Relaxed surfaces of Al2CuAu3 (Pmn21)

Miller indices refer to the conventional cell with roughly a = 3.2 Å, b = 6.7 Å, c = 8.5 Å. A slab's termination, or an adsorbate's site, needn't be the most stable one. Unless it was free, the lattice is the bulk crystal's, which may come from another functional.

A (120) slab with H added as an adsorbate (16 Al, 24 Au, 8 Cu and 1 H atoms), relaxed in r2SCAN with the first 24 atoms held:
49
Lattice="8.5389 0 0 0 9.309 0 0 0 21.5535" pbc="T T F"
Au 5.209 7.294 5.838
Au 3.609 0.414 5.853
Au 0.88 4.985 5.873
Au 8.022 7.482 5.945
Al 6.373 0.355 5.969
Au 7.868 2.562 5.954
Al 2.221 2.666 6.025
Al 2.312 7.332 6.021
Cu 1.002 0.39 6.099
Au 3.737 4.901 6.074
Al 6.624 4.978 6.091
Cu 5.173 2.666 6.19
Au 7.918 0.357 8.181
Al 2.384 0.361 8.315
Cu 0.858 2.601 8.318
Al 6.627 2.66 8.298
Cu 5.258 4.834 8.334
Al 2.083 4.966 8.268
Al 6.488 7.279 8.281
Au 5.139 0.376 8.44
Au 3.483 2.788 8.377
Au 3.83 7.122 8.426
Au 1.047 7.369 8.443
Au 7.886 4.994 8.529
Au 3.596 5.045 10.515
Au 0.908 0.365 10.595
Au 8.098 2.892 10.594
Au 5.294 2.684 10.683
Cu 0.963 5.196 10.731
Au 7.752 7.285 10.689
Cu 5.119 7.371 10.72
Al 6.577 0.355 10.803
Al 2.254 2.74 10.816
Al 6.378 5.073 10.772
Al 2.35 7.371 10.761
Au 3.702 0.343 10.904
Cu 0.936 7.325 12.888
Al 6.656 2.717 13.021
Al 2.332 5.035 12.951
Au 7.985 5.164 13.007
Al 6.425 7.372 13.019
Al 2.088 0.34 13.077
Cu 5.254 0.415 13.095
Au 5.13 5.019 13.125
Au 3.62 7.474 13.101
Au 7.892 0.226 13.167
Au 3.576 2.566 13.237
Au 0.814 2.708 13.226
H 5.082 1.866 14.008

A (120) slab with H added as an adsorbate (16 Al, 24 Au, 8 Cu and 1 H atoms), relaxed in r2SCAN with the first 24 atoms held:
49
Lattice="8.5389 0 0 0 9.309 0 0 0 21.5535" pbc="T T F"
Au 5.209 7.294 5.838
Au 3.609 0.414 5.853
Au 0.88 4.985 5.873
Au 8.022 7.482 5.945
Al 6.373 0.355 5.969
Au 7.868 2.562 5.954
Al 2.221 2.666 6.025
Al 2.312 7.332 6.021
Cu 1.002 0.39 6.099
Au 3.737 4.901 6.074
Al 6.624 4.978 6.091
Cu 5.173 2.666 6.19
Au 7.918 0.357 8.181
Al 2.384 0.361 8.315
Cu 0.858 2.601 8.318
Al 6.627 2.66 8.298
Cu 5.258 4.834 8.334
Al 2.083 4.966 8.268
Al 6.488 7.279 8.281
Au 5.139 0.376 8.44
Au 3.483 2.788 8.377
Au 3.83 7.122 8.426
Au 1.047 7.369 8.443
Au 7.886 4.994 8.529
Au 0.842 0.365 10.628
Au 8.119 2.96 10.602
Au 3.633 5.061 10.563
Al 6.668 0.375 10.717
Au 5.329 2.668 10.667
Cu 1 5.255 10.689
Au 7.731 7.245 10.664
Al 2.367 7.413 10.748
Cu 5.112 7.508 10.732
Al 2.227 2.791 10.788
Al 6.315 5.093 10.808
Au 3.611 0.427 10.864
Cu 5.273 0.319 12.885
Al 2.289 5.102 12.948
Au 7.984 5.139 12.946
Cu 0.875 7.371 12.857
Al 6.716 2.649 12.99
Al 6.483 7.372 13.021
Al 2.071 0.368 13.082
Au 3.565 7.501 13.105
Au 7.88 0.277 13.237
Au 3.668 2.525 13.159
Au 0.9 2.757 13.245
Au 5.118 5.134 13.27
H 5.106 3.343 13.953

A (120) slab with CO added as an adsorbate (16 Al, 24 Au, 1 C, 8 Cu and 1 O atoms), relaxed in r2SCAN with the first 24 atoms held:
50
Lattice="8.5389 0 0 0 9.309 0 0 0 21.5535" pbc="T T F"
Au 5.209 7.294 5.838
Au 3.609 0.414 5.853
Au 0.88 4.985 5.873
Au 8.022 7.482 5.945
Al 6.373 0.355 5.969
Au 7.868 2.562 5.954
Al 2.221 2.666 6.025
Al 2.312 7.332 6.021
Cu 1.002 0.39 6.099
Au 3.737 4.901 6.074
Al 6.624 4.978 6.091
Cu 5.173 2.666 6.19
Au 7.918 0.357 8.181
Al 2.384 0.361 8.315
Cu 0.858 2.601 8.318
Al 6.627 2.66 8.298
Cu 5.258 4.834 8.334
Al 2.083 4.966 8.268
Al 6.488 7.279 8.281
Au 5.139 0.376 8.44
Au 3.483 2.788 8.377
Au 3.83 7.122 8.426
Au 1.047 7.369 8.443
Au 7.886 4.994 8.529
Au 3.584 5.078 10.537
Au 0.953 0.411 10.564
Au 5.306 2.752 10.59
Au 8.092 2.914 10.617
Au 7.746 7.363 10.644
Cu 0.949 5.26 10.712
Al 2.352 7.429 10.741
Cu 5.116 7.379 10.745
Al 2.217 2.786 10.756
Al 6.406 5.117 10.778
Al 6.517 0.396 10.908
Au 3.795 0.375 11.03
Cu 0.871 7.417 12.86
Al 2.041 0.404 13.02
Al 6.615 2.785 12.986
Al 2.309 5.083 12.96
Au 8.042 5.176 13.006
Al 6.528 7.389 12.996
Au 3.71 2.692 13.052
Au 3.544 7.443 13.082
Au 7.873 0.347 13.172
Au 0.906 2.757 13.225
Au 5.19 5.111 13.166
Cu 5.23 0.399 13.334
C 4.796 0.424 15.139
O 4.623 0.437 16.262

A (120) slab with CO added as an adsorbate (16 Al, 24 Au, 1 C, 8 Cu and 1 O atoms), relaxed in r2SCAN with the first 24 atoms held:
50
Lattice="8.5389 0 0 0 9.309 0 0 0 21.5535" pbc="T T F"
Au 5.209 7.294 5.838
Au 3.609 0.414 5.853
Au 0.88 4.985 5.873
Au 8.022 7.482 5.945
Al 6.373 0.355 5.969
Au 7.868 2.562 5.954
Al 2.221 2.666 6.025
Al 2.312 7.332 6.021
Cu 1.002 0.39 6.099
Au 3.737 4.901 6.074
Al 6.624 4.978 6.091
Cu 5.173 2.666 6.19
Au 7.918 0.357 8.181
Al 2.384 0.361 8.315
Cu 0.858 2.601 8.318
Al 6.627 2.66 8.298
Cu 5.258 4.834 8.334
Al 2.083 4.966 8.268
Al 6.488 7.279 8.281
Au 5.139 0.376 8.44
Au 3.483 2.788 8.377
Au 3.83 7.122 8.426
Au 1.047 7.369 8.443
Au 7.886 4.994 8.529
Au 3.621 5.059 10.507
Au 0.872 0.368 10.606
Au 8.113 2.943 10.642
Al 6.665 0.396 10.712
Au 5.351 2.687 10.68
Cu 0.994 5.248 10.694
Au 7.743 7.269 10.689
Al 2.373 7.404 10.747
Cu 5.115 7.472 10.745
Au 3.642 0.421 10.839
Al 2.225 2.795 10.799
Al 6.348 5.096 10.77
Cu 0.903 7.436 12.841
Cu 5.269 0.436 12.924
Al 2.347 5.136 12.936
Au 7.989 5.191 12.952
Al 6.471 7.459 13.014
Al 2.116 0.455 13.062
Au 3.756 2.637 13.141
Au 3.584 7.566 13.097
Au 7.881 0.386 13.169
Au 0.945 2.818 13.225
Al 6.573 2.797 13.243
Au 5.126 5.158 13.155
C 6.633 2.903 15.284
O 6.666 2.947 16.418

A (120) slab (16 Al, 24 Au and 8 Cu atoms), relaxed in r2SCAN with the first 24 atoms held:
48
Lattice="8.5389 0 0 0 9.309 0 0 0 21.5535" pbc="T T F"
Au 5.209 7.294 5.838
Au 3.609 0.414 5.853
Au 0.88 4.985 5.873
Au 8.022 7.482 5.945
Al 6.373 0.355 5.969
Au 7.868 2.562 5.954
Al 2.221 2.666 6.025
Al 2.312 7.332 6.021
Cu 1.002 0.39 6.099
Au 3.737 4.901 6.074
Al 6.624 4.978 6.091
Cu 5.173 2.666 6.19
Au 7.918 0.357 8.181
Al 2.384 0.361 8.315
Cu 0.858 2.601 8.318
Al 6.627 2.66 8.298
Cu 5.258 4.834 8.334
Al 2.083 4.966 8.268
Al 6.488 7.279 8.281
Au 5.139 0.376 8.44
Au 3.483 2.788 8.377
Au 3.83 7.122 8.426
Au 1.047 7.369 8.443
Au 7.886 4.994 8.529
Au 3.615 5.08 10.525
Au 0.883 0.398 10.613
Au 5.314 2.714 10.607
Au 8.096 2.948 10.625
Cu 0.986 5.248 10.709
Au 7.754 7.298 10.671
Cu 5.127 7.463 10.729
Al 6.642 0.408 10.752
Al 2.226 2.798 10.785
Al 6.359 5.114 10.788
Al 2.355 7.416 10.761
Au 3.662 0.408 10.864
Al 2.354 5.106 12.95
Cu 0.902 7.416 12.869
Cu 5.267 0.384 12.969
Al 6.58 2.754 13.019
Au 8.002 5.179 12.964
Al 6.488 7.418 13.014
Al 2.123 0.423 13.077
Au 3.761 2.601 13.115
Au 3.599 7.523 13.091
Au 7.882 0.362 13.18
Au 0.947 2.792 13.2
Au 5.143 5.103 13.17
